Relaxed crystal structures

BaNi2TiO6 (I4/mcm), relaxed in r2SCAN+U:
{"group": "I4/mcm", "cell": {"a": 6.798, "c": 11.515}, "sites": [["Ba", "4a", 0, 0, 0.25], ["Ni", "8h", 0.1512, 0.6512, 0], ["Ti", "4b", 0, 0.5, 0.25], ["O", "8h", 0.3601, 0.8601, 0], ["O", "16l", 0.1569, 0.6569, 0.1612]]}

BaNi2TiO6 (Ama2), relaxed in r2SCAN+U:
{"group": "Ama2", "cell": {"a": 12.477, "b": 5.028, "c": 8.733}, "sites": [["Ba", "4b", 0.25, 0.7003, 0.333], ["Ti", "4a", 0, 0, 0.0072], ["Ni", "4a", 0, 0, 0.3392], ["Ni", "4a", 0, 0, 0.6711], ["O", "8c", 0.0832, 0.3317, 0.018], ["O", "8c", 0.083, 0.3573, 0.3321], ["O", "8c", 0.082, 0.3132, 0.6645]]}

BaNi2TiO6 (C2/m), relaxed in r2SCAN+U:
{"group": "C2/m", "cell": {"a": 10.009, "b": 5.727, "c": 32.605, "beta": 95.17}, "sites": [["Ni", "2a", 0, 0, 0], ["Ni", "2b", 0, 0.5, 0], ["Ni", "4e", 0.25, 0.25, 0], ["O", "4i", 0.3428, 0, 0.0271], ["O", "4i", 0.8368, 0, 0.0341], ["O", "8j", 0.605, 0.2416, 0.034], ["Ti", "4i", 0.6953, 0, 0.0766], ["Ba", "4i", 0.038, 0, 0.106], ["O", "4i", 0.5416, 0, 0.1056], ["O", "8j", 0.284, 0.2586, 0.1066], ["Ti", "4i", 0.3796, 0, 0.1347], ["Ba", "4i", 0.7286, 0, 0.1846], ["O", "4i", 0.2463, 0, 0.1769], ["O", "8j", 0.4652, 0.2208, 0.1764], ["Ni", "4i", 0.4031, 0, 0.2132], ["Ba", "4i", 0.0788, 0, 0.2416], ["O", "4i", 0.5612, 0, 0.2496], ["O", "8j", 0.3414, 0.2203, 0.2498], ["Ti", "4i", 0.4317, 0, 0.2917], ["Ba", "4i", 0.7707, 0, 0.3195], ["O", "4i", 0.2667, 0, 0.3209], ["O", "8j", 0.5224, 0.2606, 0.3193], ["Ti", "4i", 0.1171, 0, 0.3497], ["O", "4i", 0.4689, 0, 0.3967], ["O", "4i", 0.9722, 0, 0.3938], ["O", "8j", 0.1965, 0.2419, 0.3918], ["Ni", "4i", 0.8021, 0, 0.426], ["Ni", "4i", 0.3046, 0, 0.4273], ["Ni", "8j", 0.0531, 0.2526, 0.4251], ["O", "4i", 0.1338, 0, 0.4562], ["O", "4i", 0.6333, 0, 0.4556], ["O", "8j", 0.4156, 0.2521, 0.4599], ["Ni", "2c", 0, 0, 0.5], ["Ni", "2d", 0, 0.5, 0.5]]}

Ni2O3 (C2/m), relaxed in r2SCAN+U:
{"group": "C2/m", "cell": {"a": 9.939, "b": 5.653, "c": 14.412, "beta": 89.98}, "sites": [["Ni", "2a", 0, 0, 0], ["Ni", "2b", 0, 0.5, 0], ["O", "4i", 0.3515, 0, 0.0928], ["O", "4i", 0.8458, 0, 0.0972], ["O", "8j", 0.0719, 0.2417, 0.0943], ["Ni", "4i", 0.6687, 0, 0.1737], ["Ni", "4i", 0.1672, 0, 0.1645], ["Ni", "8j", 0.9163, 0.2494, 0.1672], ["O", "4i", 0.9872, 0, 0.2351], ["O", "4i", 0.4867, 0, 0.2372], ["O", "8j", 0.2587, 0.2271, 0.2347], ["Ni", "4i", 0.3341, 0, 0.3342], ["O", "4i", 0.6662, 0, 0.4345], ["O", "4i", 0.1802, 0, 0.4307], ["O", "8j", 0.4094, 0.2307, 0.4312], ["Ni", "2c", 0, 0, 0.5], ["Ni", "2d", 0, 0.5, 0.5], ["Ni", "4f", 0.25, 0.25, 0.5]]}

BaNi2TiO6 (C2/m), relaxed in r2SCAN+U:
{"group": "C2/m", "cell": {"a": 10.002, "b": 5.819, "c": 33.778, "beta": 91.04}, "sites": [["Ni", "2a", 0, 0, 0], ["Ni", "2b", 0, 0.5, 0], ["Ni", "4e", 0.25, 0.25, 0], ["O", "4i", 0.3362, 0, 0.0261], ["O", "4i", 0.8299, 0, 0.0325], ["O", "8j", 0.5964, 0.2424, 0.0324], ["Ti", "4i", 0.6752, 0, 0.0711], ["Ba", "4i", 0.0115, 0, 0.1079], ["O", "4i", 0.5308, 0, 0.1065], ["O", "8j", 0.7502, 0.2167, 0.1074], ["Ni", "4i", 0.678, 0, 0.1421], ["Ba", "4i", 0.3454, 0, 0.175], ["O", "4i", 0.823, 0, 0.1778], ["O", "8j", 0.6063, 0.2154, 0.1769], ["Ni", "4i", 0.6791, 0, 0.2124], ["Ba", "4i", 0.0127, 0, 0.2497], ["O", "4i", 0.5347, 0, 0.2469], ["O", "8j", 0.7513, 0.2155, 0.248], ["Ni", "4i", 0.6779, 0, 0.2827], ["Ba", "4i", 0.3469, 0, 0.317], ["O", "4i", 0.8249, 0, 0.3189], ["O", "8j", 0.605, 0.2156, 0.3172], ["Ti", "4i", 0.6847, 0, 0.3538], ["O", "4i", -0.0089, 0, 0.3977], ["O", "4i", 0.5043, 0, 0.3915], ["O", "8j", 0.7368, 0.2412, 0.3937], ["Ni", "4i", 0.3281, 0, 0.4269], ["Ni", "4i", 0.8238, 0, 0.4315], ["Ti", "8j", 0.575, 0.2562, 0.4253], ["O", "4i", 0.6452, 0, 0.4579], ["O", "4i", 0.1538, 0, 0.4575], ["O", "8j", 0.9235, 0.2536, 0.4617], ["Ni", "2c", 0, 0, 0.5], ["Ni", "2d", 0, 0.5, 0.5]]}

BaNi2TiO6 (C2/m), relaxed in r2SCAN+U:
{"group": "C2/m", "cell": {"a": 9.939, "b": 5.667, "c": 33.004, "beta": 84.46}, "sites": [["Ni", "2a", 0, 0, 0], ["Ni", "2b", 0, 0.5, 0], ["Ni", "4e", 0.25, 0.25, 0], ["O", "4i", 0.3248, 0, 0.0283], ["O", "4i", 0.8111, 0, 0.0307], ["O", "8j", 0.5802, 0.2318, 0.0306], ["Ni", "4i", 0.6415, 0, 0.077], ["Ba", "4i", 0.9661, 0, 0.1046], ["O", "4i", 0.4617, 0, 0.11], ["O", "8j", 0.2147, 0.2474, 0.1103], ["Ti", "4i", 0.2908, 0, 0.1358], ["Ba", "4i", 0.6065, 0, 0.1772], ["O", "4i", 0.0964, 0, 0.1801], ["O", "8j", 0.3552, 0.2551, 0.1798], ["Ti", "4i", 0.93, 0, 0.2096], ["Ba", "4i", 0.2462, 0, 0.2455], ["O", "4i", 0.7356, 0, 0.2518], ["O", "8j", 0.4918, 0.2475, 0.2512], ["Ti", "4i", 0.5682, 0, 0.2817], ["Ba", "4i", 0.8839, 0, 0.3205], ["O", "4i", 0.3772, 0, 0.3207], ["O", "8j", 0.1341, 0.2431, 0.3197], ["Ti", "4i", 0.2091, 0, 0.3465], ["O", "4i", 0.5313, 0, 0.3985], ["O", "4i", 0.0384, 0, 0.3956], ["O", "8j", 0.2643, 0.2389, 0.3946], ["Ni", "4i", 0.8482, 0, 0.426], ["Ni", "4i", 0.349, 0, 0.4279], ["Ni", "8j", 0.1004, 0.2514, 0.4263], ["O", "4i", 0.1618, 0, 0.4576], ["O", "4i", 0.6618, 0, 0.4568], ["O", "8j", 0.4392, 0.2523, 0.4609], ["Ni", "2c", 0, 0, 0.5], ["Ni", "2d", 0, 0.5, 0.5]]}

BaNi2TiO6 (Cm), relaxed in r2SCAN+U:
{"group": "Cm", "cell": {"a": 9.995, "b": 5.685, "c": 32.662, "beta": 89.83}, "sites": [["Ni", "2a", 0, 0, 0], ["Ni", "2a", 0.4989, 0, -0.0004], ["Ni", "4b", 0.2505, 0.2492, 0.0001], ["O", "2a", 0.335, 0, 0.0276], ["O", "2a", 0.8207, 0, 0.0317], ["O", "4b", 0.5961, 0.2418, 0.0341], ["Ti", "2a", 0.6661, 0, 0.0764], ["Ba", "2a", 0.0025, 0, 0.1069], ["O", "2a", 0.5073, 0, 0.1054], ["O", "4b", 0.2511, 0.2589, 0.1059], ["Ti", "2a", 0.3342, 0, 0.1347], ["Ba", "2a", 0.6697, 0, 0.1844], ["O", "2a", 0.1892, 0, 0.1759], ["O", "4b", 0.4093, 0.2224, 0.1758], ["Ni", "2a", 0.3356, 0, 0.2125], ["Ba", "2a", 0.0023, 0, 0.2414], ["O", "2a", 0.482, 0, 0.2484], ["O", "4b", 0.2625, 0.2214, 0.2488], ["Ti", "2a", 0.3398, 0, 0.2909], ["Ba", "2a", 0.6708, 0, 0.3194], ["O", "2a", 0.1661, 0, 0.3197], ["O", "4b", 0.4223, 0.2601, 0.3182], ["Ti", "2a", 0.0082, 0, 0.3491], ["O", "2a", 0.3442, 0, 0.3953], ["O", "2a", 0.8488, 0, 0.3923], ["O", "4b", 0.0742, 0.2424, 0.3903], ["Ni", "2a", 0.6694, 0, 0.4249], ["Ni", "2a", 0.1716, 0, 0.4262], ["Ni", "4b", 0.9204, 0.2526, 0.4236], ["O", "2a", 0.9922, 0, 0.4545], ["O", "2a", 0.4915, 0, 0.4541], ["O", "4b", 0.2728, 0.2526, 0.4583], ["Ni", "2a", 0.3448, 0, 0.499], ["Ni", "2a", 0.8457, 0, 0.4986], ["O", "2a", 0.6954, 0, 0.5423], ["O", "2a", 0.1973, 0, 0.5423], ["O", "4b", 0.4177, 0.2507, 0.5383], ["Ni", "2a", 0.0203, 0, 0.5728], ["Ni", "2a", 0.5186, 0, 0.5714], ["Ni", "4b", 0.7682, 0.2515, 0.5731], ["O", "2a", 0.3465, 0, 0.6009], ["O", "2a", 0.8398, 0, 0.6037], ["O", "4b", 0.6148, 0.241, 0.6053], ["Ti", "2a", 0.6832, 0, 0.6524], ["Ba", "2a", 0.0164, 0, 0.678], ["O", "2a", 0.5252, 0, 0.6789], ["O", "4b", 0.7678, 0.2426, 0.6798], ["Ti", "2a", 0.3422, 0, 0.717], ["Ba", "2a", 0.6754, 0, 0.7536], ["O", "2a", 0.187, 0, 0.7474], ["O", "4b", 0.4298, 0.2482, 0.7485], ["Ti", "2a", 0.0003, 0, 0.7897], ["Ba", "2a", 0.334, 0, 0.8222], ["O", "2a", 0.8457, 0, 0.8196], ["O", "4b", 0.5861, 0.2544, 0.8197], ["Ti", "2a", 0.6602, 0, 0.8637], ["Ba", "2a", -0.006, 0, 0.8958], ["O", "2a", 0.4987, 0, 0.8897], ["O", "4b", 0.7447, 0.2477, 0.8893], ["Ni", "2a", 0.3306, 0, 0.9231], ["O", "2a", 0.6655, 0, 0.9725], ["O", "2a", 0.1788, 0, 0.9699], ["O", "4b", 0.404, 0.2449, 0.9679]]}

Ba4Ni5Ti4O20 (P3m1), relaxed in r2SCAN+U:
{"group": "P3m1", "cell": {"a": 5.683, "c": 14.101}, "sites": [["Ni", "1a", 0, 0, 0], ["Ni", "3d", 0.5, 0.5, -0.0016], ["O", "1c", "2/3", "1/3", 0.0642], ["O", "3d", 0.18, 0.82, 0.0706], ["Ti", "1b", "1/3", "2/3", 0.1892], ["Ba", "1a", 0, 0, 0.2539], ["O", "3d", 0.4963, 0.5037, 0.2474], ["Ti", "1c", "2/3", "1/3", 0.3424], ["Ba", "1b", "1/3", "2/3", 0.4263], ["O", "3d", 0.8306, 0.1694, 0.4097], ["Ti", "1a", 0, 0, 0.5107], ["Ba", "1c", "2/3", "1/3", 0.5855], ["O", "3d", 0.1623, 0.8377, 0.5778], ["Ti", "1b", "1/3", "2/3", 0.6815], ["Ba", "1a", 0, 0, 0.754], ["O", "3d", 0.4982, 0.5018, 0.7413], ["Ni", "1c", "2/3", "1/3", 0.8184], ["O", "1b", "1/3", "2/3", 0.9322], ["O", "3d", 0.8213, 0.1787, 0.9272]]}

BaNi2TiO6 (P1), relaxed in r2SCAN+U:
{"group": "P1", "cell": {"a": 5.781, "b": 5.79, "c": 16.481, "alpha": 80.03, "beta": 80.01, "gamma": 60.06}, "sites": [["Ba", "1a", 0, 0, 0], ["Ba", "1a", 0.0879, 0.0854, 0.7334], ["Ba", "1a", 0.6082, 0.6064, 0.1756], ["Ba", "1a", 0.7042, 0.7035, 0.8865], ["Ni", "1a", 0.043, 0.5211, 0.3611], ["Ni", "1a", 0.0473, 0.0202, 0.368], ["Ni", "1a", 0.1595, 0.1379, 0.5216], ["Ni", "1a", 0.168, 0.6388, 0.511], ["Ni", "1a", 0.353, 0.3543, 0.9399], ["Ni", "1a", 0.5414, 0.0294, 0.3633], ["Ni", "1a", 0.6592, 0.1436, 0.5102], ["Ni", "1a", 0.6612, 0.632, 0.5133], ["Ti", "1a", 0.3015, 0.2965, 0.0982], ["Ti", "1a", 0.4051, 0.3993, 0.7834], ["Ti", "1a", 0.7766, 0.7708, 0.6677], ["Ti", "1a", 0.9306, 0.9251, 0.2136], ["O", "1a", 0.0394, 0.4755, 0.0124], ["O", "1a", 0.0799, 0.595, 0.7246], ["O", "1a", 0.1114, 0.6167, 0.1569], ["O", "1a", 0.1122, 0.106, 0.1522], ["O", "1a", 0.1968, 0.7473, 0.3007], ["O", "1a", 0.223, 0.1914, 0.3102], ["O", "1a", 0.2282, 0.2317, 0.8658], ["O", "1a", 0.2328, 0.6701, 0.8647], ["O", "1a", 0.326, 0.8422, 0.4424], ["O", "1a", 0.3688, 0.2946, 0.4417], ["O", "1a", 0.4735, 0.4392, 0.5667], ["O", "1a", 0.4737, 0.4747, 0.0125], ["O", "1a", 0.4753, 0.0397, 0.0121], ["O", "1a", 0.5017, 0.9516, 0.5776], ["O", "1a", 0.5933, 0.0688, 0.7275], ["O", "1a", 0.5971, 0.5865, 0.7215], ["O", "1a", 0.6234, 0.1141, 0.1549], ["O", "1a", 0.6717, 0.2309, 0.865], ["O", "1a", 0.7378, 0.755, 0.2972], ["O", "1a", 0.7657, 0.18, 0.3031], ["O", "1a", 0.861, 0.8426, 0.4406], ["O", "1a", 0.8653, 0.3006, 0.443], ["O", "1a", 0.9418, 0.9599, 0.5788], ["O", "1a", 0.9755, 0.479, 0.5786]]}

BaNi2TiO6 (P1), relaxed in r2SCAN+U:
{"group": "P1", "cell": {"a": 5.711, "b": 5.753, "c": 32.655, "alpha": 86.2, "beta": 85.13, "gamma": 60.26}, "sites": [["Ba", "1a", 0, 0, 0], ["Ba", "1a", 0.0513, 0.1017, 0.7892], ["Ba", "1a", 0.1025, 0.2034, 0.5787], ["Ba", "1a", 0.1604, 0.2279, 0.4359], ["Ba", "1a", 0.2497, 0.2908, 0.2142], ["Ba", "1a", 0.3026, 0.3177, 0.0784], ["Ba", "1a", 0.8009, 0.8832, 0.5032], ["Ba", "1a", 0.9467, 0.9726, 0.1354], ["Ni", "1a", 0.0258, 0.0512, 0.8936], ["Ni", "1a", 0.026, 0.5519, 0.8933], ["Ni", "1a", 0.076, 0.1539, 0.6844], ["Ni", "1a", 0.0769, 0.654, 0.6842], ["Ni", "1a", 0.2146, 0.2518, 0.3199], ["Ni", "1a", 0.222, 0.748, 0.3191], ["Ni", "1a", 0.4798, 0.5562, 0.4705], ["Ni", "1a", 0.5142, 0.5673, 0.3922], ["Ni", "1a", 0.5259, 0.0518, 0.8932], ["Ni", "1a", 0.5261, 0.5517, 0.8933], ["Ni", "1a", 0.5758, 0.155, 0.6842], ["Ni", "1a", 0.5762, 0.6538, 0.6843], ["Ni", "1a", 0.6243, 0.6453, 0.1066], ["Ni", "1a", 0.713, 0.2568, 0.3192], ["Ni", "1a", 0.7158, 0.7501, 0.3181], ["Ni", "1a", 0.8331, 0.9022, 0.4081], ["Ti", "1a", 0.3451, 0.3389, 0.9703], ["Ti", "1a", 0.397, 0.4365, 0.7623], ["Ti", "1a", 0.4488, 0.5385, 0.5488], ["Ti", "1a", 0.5973, 0.6265, 0.1852], ["Ti", "1a", 0.6546, 0.6637, 0.0285], ["Ti", "1a", 0.706, 0.7665, 0.8161], ["Ti", "1a", 0.7575, 0.8644, 0.6081], ["Ti", "1a", 0.9088, 0.9515, 0.2433], ["O", "1a", 0.006, 0.5014, 0.9987], ["O", "1a", 0.0323, 0.1092, 0.284], ["O", "1a", 0.0459, 0.6218, 0.2865], ["O", "1a", 0.0512, 0.602, 0.7887], ["O", "1a", 0.0958, 0.7041, 0.5783], ["O", "1a", 0.1857, 0.7135, 0.4331], ["O", "1a", 0.1942, 0.6836, 0.9262], ["O", "1a", 0.21, 0.193, 0.9276], ["O", "1a", 0.2395, 0.793, 0.2133], ["O", "1a", 0.2453, 0.7842, 0.7173], ["O", "1a", 0.2603, 0.2972, 0.7185], ["O", "1a", 0.3171, 0.4027, 0.5069], ["O", "1a", 0.3187, 0.8391, 0.5069], ["O", "1a", 0.3437, 0.7999, 0.07], ["O", "1a", 0.3719, 0.3862, 0.8662], ["O", "1a", 0.3861, 0.9088, 0.8586], ["O", "1a", 0.3893, 0.8848, 0.3496], ["O", "1a", 0.3979, 0.3905, 0.353], ["O", "1a", 0.4223, 0.4887, 0.657], ["O", "1a", 0.4342, 0.0131, 0.6496], ["O", "1a", 0.4612, 0.4923, 0.1425], ["O", "1a", 0.4652, 0.9287, 0.1433], ["O", "1a", 0.489, 0.0207, 0.0013], ["O", "1a", 0.4932, 0.5018, 0.9987], ["O", "1a", 0.5475, 0.5702, 0.289], ["O", "1a", 0.5513, 0.102, 0.7887], ["O", "1a", 0.5516, 0.6019, 0.7887], ["O", "1a", 0.5877, 0.0832, 0.2873], ["O", "1a", 0.609, 0.7044, 0.5783], ["O", "1a", 0.6135, 0.1849, 0.5763], ["O", "1a", 0.6484, 0.7188, 0.4345], ["O", "1a", 0.6535, 0.2536, 0.4341], ["O", "1a", 0.6671, 0.193, 0.9276], ["O", "1a", 0.6797, 0.718, 0.9204], ["O", "1a", 0.7154, 0.2971, 0.7186], ["O", "1a", 0.7302, 0.8203, 0.7112], ["O", "1a", 0.7534, 0.2716, 0.2117], ["O", "1a", 0.7539, 0.7893, 0.2143], ["O", "1a", 0.758, 0.4054, 0.5068], ["O", "1a", 0.7847, 0.3613, 0.0693], ["O", "1a", 0.7884, 0.7991, 0.07], ["O", "1a", 0.8419, 0.9091, 0.8586], ["O", "1a", 0.8462, 0.4227, 0.3499], ["O", "1a", 0.8567, 0.4229, 0.8599], ["O", "1a", 0.8876, 0.9297, 0.3502], ["O", "1a", 0.8925, 0.0132, 0.6496], ["O", "1a", 0.9049, 0.4906, 0.1431], ["O", "1a", 0.9079, 0.5233, 0.651]]}

BaNi2TiO6 (Cmc21), relaxed in r2SCAN+U:
{"group": "Cmc2_1", "cell": {"a": 4.086, "b": 14.254, "c": 8.507}, "sites": [["Ba", "4a", 0, 0.9801, 0.31], ["Ti", "4a", 0, 0.3173, -0.0238], ["Ni", "4a", 0, 0.3006, 0.3063], ["Ni", "4a", 0, 0.3066, 0.6376], ["O", "4a", 0, 0.2132, 0.1401], ["O", "4a", 0, 0.2073, 0.4742], ["O", "4a", 0, 0.2172, 0.8022], ["O", "4a", 0, 0.3974, 0.1452], ["O", "4a", 0, 0.389, 0.4686], ["O", "4a", 0, 0.3978, 0.8074]]}

BaNi2TiO6 (C2/m), relaxed in r2SCAN+U:
{"group": "C2/m", "cell": {"a": 20.129, "b": 3.932, "c": 5.731, "beta": 97.43}, "sites": [["Ba", "4i", 0.0771, 0.5, 0.2854], ["Ti", "4i", 0.0663, 0, 0.7813], ["Ni", "4i", 0.2091, 0, 0.3533], ["Ni", "4i", 0.2094, 0, 0.8562], ["O", "2a", 0, 0, 0], ["O", "2c", 0, 0, 0.5], ["O", "4i", 0.062, 0.5, 0.7777], ["O", "4i", 0.1411, 0, 0.0477], ["O", "4i", 0.1439, 0, 0.5907], ["O", "4i", 0.2238, 0.5, 0.3488], ["O", "4i", 0.2264, 0.5, 0.8746]]}

BaNi2TiO6 (P-1), relaxed in r2SCAN+U:
{"group": "P-1", "cell": {"a": 10.209, "b": 7.965, "c": 5.718, "alpha": 90.07, "beta": 97.14, "gamma": 78.96}, "sites": [["Ba", "2i", 0.1556, 0.2135, 0.2846], ["Ba", "2i", 0.1562, 0.7126, 0.285], ["Ti", "2i", 0.1326, 0.9841, 0.7806], ["Ti", "2i", 0.1319, 0.4843, 0.7808], ["Ni", "2i", 0.4173, 0.8952, 0.3554], ["Ni", "2i", 0.4208, 0.3949, 0.3514], ["Ni", "2i", 0.4233, 0.8943, 0.86], ["Ni", "2i", 0.4167, 0.3939, 0.853], ["O", "1a", 0, 0, 0], ["O", "1c", 0, 0.5, 0], ["O", "1b", 0, 0, 0.5], ["O", "1g", 0, 0.5, 0.5], ["O", "2i", 0.1246, 0.2135, 0.7764], ["O", "2i", 0.1243, 0.7136, 0.7776], ["O", "2i", 0.2846, 0.9286, 0.0495], ["O", "2i", 0.2896, 0.9245, 0.5967], ["O", "2i", 0.28, 0.4283, 0.0451], ["O", "2i", 0.2889, 0.4286, 0.5835], ["O", "2i", 0.4455, 0.145, 0.3504], ["O", "2i", 0.4466, 0.632, 0.3464], ["O", "2i", 0.4497, 0.1257, 0.8719], ["O", "2i", 0.4547, 0.6471, 0.8753]]}

BaNi2TiO6 (P-1), relaxed in r2SCAN+U:
{"group": "P-1", "cell": {"a": 5.737, "b": 5.748, "c": 32.114, "alpha": 85.45, "beta": 94.79, "gamma": 120.08}, "sites": [["Ni", "1c", 0, 0.5, 0], ["Ni", "1d", 0.5, 0, 0], ["Ni", "1e", 0.5, 0.5, 0], ["O", "2i", 0.3426, 0.659, 0.0279], ["O", "2i", 0.8339, 0.1678, 0.0313], ["O", "2i", 0.834, 0.6384, 0.0313], ["O", "2i", 0.3628, 0.1676, 0.0312], ["Ti", "2i", 0.022, 0.9814, 0.0666], ["Ba", "2i", 0.7005, 0.3043, 0.1035], ["O", "2i", 0.1929, 0.8127, 0.0987], ["O", "2i", 0.1926, 0.2929, 0.0987], ["O", "2i", 0.712, 0.8123, 0.0987], ["Ti", "2i", 0.3748, 0.631, 0.1269], ["Ba", "2i", 0.0582, 0.9496, 0.1782], ["O", "2i", 0.5351, 0.4728, 0.1702], ["O", "2i", 0.5361, 0.9116, 0.1703], ["O", "2i", 0.0961, 0.4734, 0.1702], ["Ni", "2i", 0.4011, 0.6086, 0.2073], ["Ba", "2i", 0.744, 0.2661, 0.2368], ["O", "2i", 0.2679, 0.7447, 0.2448], ["O", "2i", 0.2639, 0.3026, 0.2442], ["O", "2i", 0.7074, 0.7439, 0.2446], ["Ti", "2i", 0.4264, 0.5804, 0.2871], ["Ba", "2i", 0.1029, 0.9089, 0.3157], ["O", "2i", 0.6061, 0.3949, 0.3146], ["O", "2i", 0.6096, 0.9119, 0.3174], ["O", "2i", 0.0911, 0.4048, 0.3159], ["Ti", "2i", 0.7786, 0.2304, 0.3464], ["O", "2i", 0.4516, 0.51, 0.3954], ["O", "2i", 0.9674, 0.0665, 0.3894], ["O", "2i", 0.9317, 0.5213, 0.3898], ["O", "2i", 0.4815, 0.0621, 0.3897], ["Ni", "2i", 0.1362, 0.8631, 0.4222], ["Ni", "2i", 0.6355, 0.3581, 0.424], ["Ni", "2i", 0.6411, 0.8556, 0.4231], ["Ni", "2i", 0.141, 0.3583, 0.4246], ["O", "2i", 0.8147, 0.2009, 0.4573], ["O", "2i", 0.3119, 0.668, 0.4612], ["O", "2i", 0.3509, 0.1869, 0.4598], ["O", "2i", 0.8046, 0.6501, 0.4588], ["Ni", "1f", 0.5, 0, 0.5], ["Ni", "1g", 0, 0.5, 0.5], ["Ni", "1h", 0.5, 0.5, 0.5]]}

BaNi2TiO6 (P1), relaxed in r2SCAN+U:
{"group": "P1", "cell": {"a": 5.781, "b": 7.105, "c": 12.097, "alpha": 98.69, "beta": 90.1, "gamma": 90.79}, "sites": [["Ba", "1a", 0, 0, 0], ["Ba", "1a", 0.0172, 0.5534, 0.6926], ["Ba", "1a", 0.5148, 0.7768, 0.1867], ["Ba", "1a", 0.5338, 0.331, 0.8793], ["Ni", "1a", 0.0131, 0.9589, 0.2927], ["Ni", "1a", 0.0162, 0.6646, 0.4396], ["Ni", "1a", 0.2655, 0.3093, 0.3657], ["Ni", "1a", 0.2708, 0.0198, 0.5141], ["Ni", "1a", 0.5166, 0.6663, 0.4402], ["Ni", "1a", 0.5188, 0.3716, 0.5882], ["Ni", "1a", 0.7632, 0.3069, 0.3651], ["Ni", "1a", 0.766, 0.0227, 0.5147], ["Ti", "1a", 0.0203, 0.497, 0.1544], ["Ti", "1a", 0.0206, 0.0964, 0.7272], ["Ti", "1a", 0.5112, 0.8326, 0.7279], ["Ti", "1a", 0.5118, 0.2326, 0.1521], ["O", "1a", 0.0139, 0.1711, 0.4225], ["O", "1a", 0.0149, 0.8956, 0.5717], ["O", "1a", 0.0162, 0.4637, 0.3021], ["O", "1a", 0.0161, 0.7544, 0.1604], ["O", "1a", 0.0491, 0.2769, 0.843], ["O", "1a", 0.2351, 0.9127, 0.7876], ["O", "1a", 0.2649, 0.1252, 0.2357], ["O", "1a", 0.266, 0.2033, 0.6444], ["O", "1a", 0.2726, 0.8245, 0.3875], ["O", "1a", 0.2834, 0.5066, 0.4921], ["O", "1a", 0.2943, 0.4154, 0.0931], ["O", "1a", 0.4839, 0.0525, 0.0364], ["O", "1a", 0.5165, 0.8644, 0.5795], ["O", "1a", 0.5165, 0.5767, 0.7235], ["O", "1a", 0.5175, 0.4326, 0.3063], ["O", "1a", 0.5188, 0.1584, 0.4576], ["O", "1a", 0.6761, 0.7007, 0.9668], ["O", "1a", 0.7498, 0.507, 0.4914], ["O", "1a", 0.7523, 0.1175, 0.2349], ["O", "1a", 0.7601, 0.8249, 0.388], ["O", "1a", 0.7646, 0.3792, 0.0871], ["O", "1a", 0.7662, 0.9526, 0.7943], ["O", "1a", 0.7824, 0.2118, 0.6447], ["O", "1a", 0.8623, 0.6298, 0.9137]]}
